Relaxed structures from a DFT study of Ru(CH2CHCH2)(cod) adsorbed on Ru(0001)

They can include metastable forms and reference structures, such as a clean host or a free molecule. Learned potentials proposed many of the starting structures, and made any amorphous part.

A slab (C11H17Ru101), relaxed in rev-vdW-DF2 with the first 50 atoms held:
129
Lattice="13.5531 0 0 -6.7765 11.7373 0 0 0 25" pbc="T T F"
Ru 0 1.565 6
Ru 2.711 1.565 6
Ru 5.421 1.565 6
Ru 8.132 1.565 6
Ru 10.842 1.565 6
Ru -1.355 3.912 6
Ru 1.355 3.912 6
Ru 4.066 3.912 6
Ru 6.777 3.912 6
Ru 9.487 3.912 6
Ru -2.711 6.26 6
Ru 0 6.26 6
Ru 2.711 6.26 6
Ru 5.421 6.26 6
Ru 8.132 6.26 6
Ru -4.066 8.607 6
Ru -1.355 8.607 6
Ru 1.355 8.607 6
Ru 4.066 8.607 6
Ru 6.776 8.607 6
Ru -5.421 10.955 6
Ru -2.711 10.955 6
Ru 0 10.955 6
Ru 2.711 10.955 6
Ru 5.421 10.955 6
Ru 1.355 0.782 8.138
Ru 4.066 0.782 8.138
Ru 6.777 0.782 8.138
Ru 9.487 0.782 8.138
Ru 12.198 0.782 8.138
Ru 0 3.13 8.138
Ru 2.711 3.13 8.138
Ru 5.421 3.13 8.138
Ru 8.132 3.13 8.138
Ru 10.843 3.13 8.138
Ru -1.355 5.477 8.138
Ru 1.355 5.477 8.138
Ru 4.066 5.477 8.138
Ru 6.777 5.477 8.138
Ru 9.487 5.477 8.138
Ru -2.711 7.825 8.138
Ru 0 7.825 8.138
Ru 2.711 7.825 8.138
Ru 5.421 7.825 8.138
Ru 8.132 7.825 8.138
Ru -4.066 10.172 8.138
Ru -1.355 10.172 8.138
Ru 1.355 10.172 8.138
Ru 4.066 10.172 8.138
Ru 6.777 10.172 8.138
Ru 2.711 1.549 10.272
Ru -0.001 1.556 10.284
Ru 5.425 1.566 10.275
Ru 8.135 1.564 10.275
Ru 10.839 1.566 10.277
Ru -1.365 3.919 10.272
Ru 1.357 3.923 10.265
Ru 4.07 3.917 10.28
Ru 6.778 3.914 10.273
Ru 9.49 3.91 10.28
Ru -2.707 6.266 10.283
Ru 0.002 6.259 10.271
Ru 2.709 6.26 10.279
Ru 5.419 6.254 10.269
Ru 8.13 6.253 10.276
Ru -4.067 8.619 10.295
Ru -1.361 8.61 10.264
Ru 1.354 8.607 10.275
Ru 4.062 8.607 10.269
Ru 6.781 8.603 10.261
Ru -5.42 10.956 10.275
Ru -2.716 10.951 10.277
Ru -0.002 10.951 10.277
Ru 2.705 10.958 10.267
Ru 5.425 10.958 10.265
Ru 4.115 0.807 12.336
Ru 6.777 0.789 12.339
Ru 9.472 0.776 12.337
Ru 2.761 3.15 12.325
Ru 5.426 3.13 12.337
Ru 8.138 3.127 12.34
Ru 0.004 3.157 12.345
Ru 10.819 3.15 12.339
Ru -1.362 5.498 12.341
Ru 1.36 5.512 12.336
Ru 4.073 5.491 12.346
Ru 6.771 5.471 12.336
Ru 9.493 5.466 12.336
Ru -2.698 7.801 12.332
Ru 0.003 7.822 12.341
Ru 2.711 7.827 12.34
Ru 5.408 7.823 12.327
Ru 8.116 7.788 12.34
Ru 6.705 10.114 12.328
Ru -1.318 10.176 12.337
Ru 1.35 10.171 12.341
Ru 4.055 10.152 12.326
Ru 12.197 0.719 12.411
Ru 1.374 0.928 12.419
Ru -4.075 10.17 12.483
H -2.97 10.102 13.964
H 12.008 1.364 14.15
C 1.004 2.15 14.224
H 0.282 3.097 14.181
Ru -5.775 11.053 14.479
H 7.966 7.616 14.568
C 12.679 0.585 14.709
H 1.923 2.594 14.657
C -3.883 10.07 14.764
H -3.304 7.996 14.896
H 3.482 0.399 14.989
C 0.353 1.2 15.171
H 6.135 8.999 15.323
H 12.012 0.098 15.426
C 8.18 8.193 15.509
C -3.935 8.717 15.456
C -3.871 11.326 15.464
C 7.149 9.291 15.623
H 0.518 1.354 16.245
H 8.054 7.439 16.311
H -3.487 8.785 16.459
C 7.274 10.385 16.518
H 6.337 10.867 16.813
C -4.002 11.438 16.964
H 2.59 0.76 17.207
H -3.037 11.187 17.448
C -5.145 10.567 17.521
H -4.764 9.584 17.837
H -5.548 11.035 18.432

A slab (C11H17Ru101), relaxed in rev-vdW-DF2 with the first 50 atoms held:
129
Lattice="13.5531 0 0 -6.7765 11.7373 0 0 0 25" pbc="T T F"
Ru 0 1.565 6
Ru 2.711 1.565 6
Ru 5.421 1.565 6
Ru 8.132 1.565 6
Ru 10.842 1.565 6
Ru -1.355 3.912 6
Ru 1.355 3.912 6
Ru 4.066 3.912 6
Ru 6.777 3.912 6
Ru 9.487 3.912 6
Ru -2.711 6.26 6
Ru 0 6.26 6
Ru 2.711 6.26 6
Ru 5.421 6.26 6
Ru 8.132 6.26 6
Ru -4.066 8.607 6
Ru -1.355 8.607 6
Ru 1.355 8.607 6
Ru 4.066 8.607 6
Ru 6.776 8.607 6
Ru -5.421 10.955 6
Ru -2.711 10.955 6
Ru 0 10.955 6
Ru 2.711 10.955 6
Ru 5.421 10.955 6
Ru 1.355 0.782 8.138
Ru 4.066 0.782 8.138
Ru 6.777 0.782 8.138
Ru 9.487 0.782 8.138
Ru 12.198 0.782 8.138
Ru 0 3.13 8.138
Ru 2.711 3.13 8.138
Ru 5.421 3.13 8.138
Ru 8.132 3.13 8.138
Ru 10.843 3.13 8.138
Ru -1.355 5.477 8.138
Ru 1.355 5.477 8.138
Ru 4.066 5.477 8.138
Ru 6.777 5.477 8.138
Ru 9.487 5.477 8.138
Ru -2.711 7.825 8.138
Ru 0 7.825 8.138
Ru 2.711 7.825 8.138
Ru 5.421 7.825 8.138
Ru 8.132 7.825 8.138
Ru -4.066 10.172 8.138
Ru -1.355 10.172 8.138
Ru 1.355 10.172 8.138
Ru 4.066 10.172 8.138
Ru 6.777 10.172 8.138
Ru 8.131 1.556 10.249
Ru -0.004 1.568 10.274
Ru 2.711 1.571 10.274
Ru 5.416 1.573 10.284
Ru 10.841 1.563 10.267
Ru -1.355 3.913 10.277
Ru 1.357 3.909 10.277
Ru 4.081 3.904 10.313
Ru 6.779 3.901 10.281
Ru 9.482 3.911 10.271
Ru -2.714 6.259 10.274
Ru -0.002 6.259 10.275
Ru 2.703 6.256 10.276
Ru 5.415 6.258 10.255
Ru 8.134 6.259 10.265
Ru -4.064 8.61 10.288
Ru -1.36 8.605 10.281
Ru 1.349 8.607 10.285
Ru 4.051 8.618 10.253
Ru 6.775 8.614 10.26
Ru -0.005 10.946 10.28
Ru -5.427 10.954 10.281
Ru -2.713 10.959 10.281
Ru 2.709 10.959 10.27
Ru 5.42 10.952 10.271
Ru 6.785 0.748 12.335
Ru 1.352 0.781 12.343
Ru 4.039 0.77 12.333
Ru 9.493 0.782 12.326
Ru 12.197 0.776 12.339
Ru 0.003 3.128 12.343
Ru 2.688 3.129 12.342
Ru 8.185 3.087 12.35
Ru 10.849 3.124 12.335
Ru -1.362 5.475 12.34
Ru 1.328 5.465 12.34
Ru -2.712 7.82 12.342
Ru -0.004 7.821 12.343
Ru 2.675 7.84 12.34
Ru -4.063 10.194 12.345
Ru -1.365 10.159 12.339
Ru 1.36 10.172 12.336
Ru 4.048 10.215 12.332
Ru 6.776 10.203 12.334
Ru 5.429 3.119 12.444
Ru 9.505 5.439 12.369
Ru 4.03 5.48 12.362
Ru 6.814 5.592 12.386
Ru 5.374 7.846 12.37
Ru 8.156 7.824 12.355
C 4.379 6.969 14.197
H 4.276 5.842 14.325
C 6.914 6.674 14.267
H 4.979 2.47 14.351
Ru 7.225 4.2 14.432
H 7.829 7.332 14.414
H 6.674 0.715 14.454
C 5.696 7.498 14.46
H 3.529 7.484 14.674
H 9.575 2.801 14.927
C 5.897 2.652 15.001
H 5.773 8.412 15.061
H 7.107 5.939 15.165
C 6.601 1.365 15.371
C 8.64 2.903 15.489
H 8.665 0.758 15.568
H 4.862 4.377 15.769
C 8.021 1.58 15.921
C 5.739 3.738 15.925
H 5.977 0.757 16.056
H 9.293 4.854 16.074
C 8.476 4.13 16.194
H 8.018 1.517 17.023
C 6.262 3.675 17.353
C 7.669 4.293 17.467
H 6.271 2.63 17.698
H 7.573 5.372 17.67
H 5.568 4.209 18.018
H 8.214 3.866 18.331

A slab (C11H17Ru101), relaxed in rev-vdW-DF2 with the first 50 atoms held:
129
Lattice="13.5531 0 0 -6.7765 11.7373 0 0 0 25" pbc="T T F"
Ru 0 1.565 6
Ru 2.711 1.565 6
Ru 5.421 1.565 6
Ru 8.132 1.565 6
Ru 10.842 1.565 6
Ru -1.355 3.912 6
Ru 1.355 3.912 6
Ru 4.066 3.912 6
Ru 6.777 3.912 6
Ru 9.487 3.912 6
Ru -2.711 6.26 6
Ru 0 6.26 6
Ru 2.711 6.26 6
Ru 5.421 6.26 6
Ru 8.132 6.26 6
Ru -4.066 8.607 6
Ru -1.355 8.607 6
Ru 1.355 8.607 6
Ru 4.066 8.607 6
Ru 6.776 8.607 6
Ru -5.421 10.955 6
Ru -2.711 10.955 6
Ru 0 10.955 6
Ru 2.711 10.955 6
Ru 5.421 10.955 6
Ru 1.355 0.782 8.138
Ru 4.066 0.782 8.138
Ru 6.777 0.782 8.138
Ru 9.487 0.782 8.138
Ru 12.198 0.782 8.138
Ru 0 3.13 8.138
Ru 2.711 3.13 8.138
Ru 5.421 3.13 8.138
Ru 8.132 3.13 8.138
Ru 10.843 3.13 8.138
Ru -1.355 5.477 8.138
Ru 1.355 5.477 8.138
Ru 4.066 5.477 8.138
Ru 6.777 5.477 8.138
Ru 9.487 5.477 8.138
Ru -2.711 7.825 8.138
Ru 0 7.825 8.138
Ru 2.711 7.825 8.138
Ru 5.421 7.825 8.138
Ru 8.132 7.825 8.138
Ru -4.066 10.172 8.138
Ru -1.355 10.172 8.138
Ru 1.355 10.172 8.138
Ru 4.066 10.172 8.138
Ru 6.777 10.172 8.138
Ru 8.131 1.575 10.248
Ru -1.357 8.605 10.248
Ru -0.011 1.567 10.268
Ru 2.697 1.574 10.254
Ru 5.424 1.564 10.274
Ru 10.85 1.566 10.268
Ru -1.354 3.916 10.276
Ru 1.35 3.923 10.282
Ru 4.078 3.905 10.298
Ru 6.769 3.909 10.284
Ru 9.491 3.918 10.279
Ru -2.714 6.265 10.278
Ru 0.002 6.265 10.281
Ru 2.718 6.256 10.277
Ru 5.417 6.254 10.27
Ru 8.123 6.255 10.277
Ru -4.062 8.602 10.283
Ru 1.353 8.604 10.283
Ru 4.067 8.608 10.276
Ru 6.774 8.605 10.277
Ru -5.429 10.952 10.268
Ru -2.709 10.955 10.274
Ru -0.011 10.952 10.278
Ru 2.71 10.954 10.269
Ru 5.418 10.958 10.275
Ru 1.343 0.775 12.324
Ru 3.951 0.755 12.318
Ru 9.478 0.79 12.329
Ru 12.197 0.786 12.341
Ru -0.004 3.132 12.339
Ru 2.671 3.143 12.341
Ru 8.178 3.139 12.326
Ru 10.843 3.128 12.338
Ru -1.355 5.442 12.337
Ru 1.349 5.493 12.338
Ru 4.061 5.49 12.343
Ru 6.787 5.498 12.342
Ru 9.489 5.477 12.338
Ru 2.733 7.813 12.342
Ru 5.424 7.827 12.344
Ru 8.115 7.814 12.34
Ru -4.117 10.193 12.329
Ru 1.411 10.193 12.332
Ru 4.064 10.168 12.34
Ru 6.773 10.166 12.339
Ru 6.883 0.724 12.359
Ru -2.716 7.831 12.369
Ru 0.034 7.832 12.371
Ru 5.434 3.09 12.483
Ru -1.4 10.241 12.472
C -1.271 8.763 14.038
H 6.15 3.699 14.067
H -2.149 8.078 14.302
H -0.311 8.208 14.327
Ru 5.374 0.851 14.431
H 2.602 3.024 14.529
C 5.581 2.953 14.812
C -1.435 10.048 14.764
H 4.238 4.629 15.015
H 0.623 10.691 14.965
H 7.624 2.271 15.106
H 2.653 0.686 15.153
H -2.421 10.104 15.239
C -0.392 10.871 15.349
C 3.462 1.328 15.523
C 6.609 2.231 15.524
C 3.168 2.804 15.476
C 4.43 3.662 15.516
H 2.455 3.09 16.274
C 4.381 0.75 16.425
H -0.409 10.971 16.44
H 4.716 3.911 16.55
H -2.577 11.435 16.666
C 6.544 2 17.015
H 7.313 1.253 17.267
C 5.159 1.506 17.496
H 6.836 2.923 17.555
H 4.556 2.35 17.865
H 5.299 0.843 18.362

A slab (C11H17Ru101), relaxed in rev-vdW-DF2 with the first 50 atoms held:
129
Lattice="13.5531 0 0 -6.7765 11.7373 0 0 0 25" pbc="T T F"
Ru 0 1.565 6
Ru 2.711 1.565 6
Ru 5.421 1.565 6
Ru 8.132 1.565 6
Ru 10.842 1.565 6
Ru -1.355 3.912 6
Ru 1.355 3.912 6
Ru 4.066 3.912 6
Ru 6.777 3.912 6
Ru 9.487 3.912 6
Ru -2.711 6.26 6
Ru 0 6.26 6
Ru 2.711 6.26 6
Ru 5.421 6.26 6
Ru 8.132 6.26 6
Ru -4.066 8.607 6
Ru -1.355 8.607 6
Ru 1.355 8.607 6
Ru 4.066 8.607 6
Ru 6.776 8.607 6
Ru -5.421 10.955 6
Ru -2.711 10.955 6
Ru 0 10.955 6
Ru 2.711 10.955 6
Ru 5.421 10.955 6
Ru 1.355 0.782 8.138
Ru 4.066 0.782 8.138
Ru 6.777 0.782 8.138
Ru 9.487 0.782 8.138
Ru 12.198 0.782 8.138
Ru 0 3.13 8.138
Ru 2.711 3.13 8.138
Ru 5.421 3.13 8.138
Ru 8.132 3.13 8.138
Ru 10.843 3.13 8.138
Ru -1.355 5.477 8.138
Ru 1.355 5.477 8.138
Ru 4.066 5.477 8.138
Ru 6.777 5.477 8.138
Ru 9.487 5.477 8.138
Ru -2.711 7.825 8.138
Ru 0 7.825 8.138
Ru 2.711 7.825 8.138
Ru 5.421 7.825 8.138
Ru 8.132 7.825 8.138
Ru -4.066 10.172 8.138
Ru -1.355 10.172 8.138
Ru 1.355 10.172 8.138
Ru 4.066 10.172 8.138
Ru 6.777 10.172 8.138
Ru 10.839 1.553 10.244
Ru 0.003 1.565 10.267
Ru 2.709 1.565 10.27
Ru 5.42 1.57 10.283
Ru 8.134 1.58 10.283
Ru -1.346 3.921 10.256
Ru 1.355 3.913 10.275
Ru 4.066 3.911 10.278
Ru 6.788 3.903 10.263
Ru 9.491 3.919 10.262
Ru -2.712 6.265 10.276
Ru -0.007 6.265 10.288
Ru 2.699 6.263 10.277
Ru 5.427 6.259 10.279
Ru 8.12 6.252 10.275
Ru -4.068 8.611 10.28
Ru -1.354 8.611 10.27
Ru 1.345 8.611 10.279
Ru 4.063 8.614 10.28
Ru 6.772 8.614 10.263
Ru 2.708 10.949 10.278
Ru -5.426 10.957 10.277
Ru -2.712 10.959 10.278
Ru -0.002 10.962 10.282
Ru 5.422 10.953 10.273
Ru 1.357 0.784 12.339
Ru 4.063 0.785 12.342
Ru 6.777 0.756 12.338
Ru 9.497 0.774 12.338
Ru 12.197 0.775 12.321
Ru 0.018 3.111 12.334
Ru 2.707 3.132 12.34
Ru 10.929 3.094 12.302
Ru 1.36 5.473 12.341
Ru 3.998 5.516 12.319
Ru 0 7.845 12.341
Ru 2.704 7.836 12.338
Ru 8.142 7.837 12.329
Ru -2.734 7.851 12.331
Ru 5.406 7.851 12.333
Ru -4.067 10.172 12.339
Ru -1.357 10.182 12.347
Ru 1.353 10.181 12.343
Ru 4.064 10.179 12.343
Ru 6.774 10.176 12.346
Ru 5.385 3.126 12.367
Ru -1.396 5.458 12.407
Ru 6.725 5.511 12.422
Ru 9.477 5.566 12.35
Ru 8.172 3.094 12.507
H 5.429 3.625 14.341
C 6.42 4.184 14.274
H -1.586 6.097 14.261
Ru 9.891 3.891 14.413
C 7.603 3.354 14.56
C 6.335 5.588 14.56
H -0.357 2.705 14.682
H 5.356 6.005 14.817
C -1.944 5.241 14.928
H 7.364 2.383 15.016
H 11.158 1.536 15.084
H 7.174 6.049 15.091
H 0.159 4.907 15.238
H -3.667 6.513 15.165
H 8.24 3.931 15.335
C 11.253 2.533 15.533
C -0.886 3.05 15.602
C -3.174 5.62 15.574
C -0.798 4.575 15.674
H -0.341 2.571 16.439
C 10.211 2.947 16.393
H 9.387 2.237 16.523
H -0.797 4.926 16.72
C 10.124 5.404 17.054
H 9.068 5.655 17.246
C 10.395 3.955 17.517
H -2.833 6.123 17.65
H -2.142 3.866 17.931
H 9.709 3.704 18.339
